Relaxed crystal structures

GaTeCl (P63mc), relaxed in r2SCAN+rVV10:
{"group": "P6_3mc", "cell": {"a": 4.081, "c": 12.703}, "sites": [["Ga", "2b", "1/3", "2/3", 0.0927], ["Cl", "2b", "1/3", "2/3", 0.2619], ["Te", "2a", 0, 0, -0.0012]]}

AlTeI (P63mc), relaxed in r2SCAN+rVV10:
{"group": "P6_3mc", "cell": {"a": 4.146, "c": 14.163}, "sites": [["Al", "2b", "1/3", "2/3", 0.077], ["I", "2b", "1/3", "2/3", 0.2514], ["Te", "2a", 0, 0, -0.0076]]}

KLiTe (P63/mmc), relaxed in r2SCAN+rVV10:
{"group": "P6_3/mmc", "cell": {"a": 4.755, "c": 9.352}, "sites": [["K", "2a", 0, 0, 0], ["Li", "2c", "1/3", "2/3", 0.25], ["Te", "2d", "1/3", "2/3", 0.75]]}

GeICl (P63mc), relaxed in r2SCAN+rVV10:
{"group": "P6_3mc", "cell": {"a": 4.069, "c": 12.609}, "sites": [["Ge", "2b", "1/3", "2/3", 0], ["I", "2b", "1/3", "2/3", 0.3567], ["Cl", "2a", 0, 0, 0.1091]]}

SnICl (P63mc), relaxed in r2SCAN+rVV10:
{"group": "P6_3mc", "cell": {"a": 4.38, "c": 12.528}, "sites": [["Sn", "2b", "1/3", "2/3", 0], ["I", "2b", "1/3", "2/3", 0.3473], ["Cl", "2a", 0, 0, 0.1087]]}

HgI2 (P63mc), relaxed in r2SCAN+rVV10:
{"group": "P6_3mc", "cell": {"a": 4.345, "c": 14.666}, "sites": [["Hg", "2b", "1/3", "2/3", 0.09], ["I", "2b", "1/3", "2/3", 0.2689], ["I", "2a", 0, 0, -0.0167]]}

AlTeBr (P63mc), relaxed in r2SCAN+rVV10:
{"group": "P6_3mc", "cell": {"a": 4.094, "c": 13.423}, "sites": [["Al", "2b", "1/3", "2/3", 0.092], ["Br", "2b", "1/3", "2/3", 0.2598], ["Te", "2a", 0, 0, 0.0019]]}
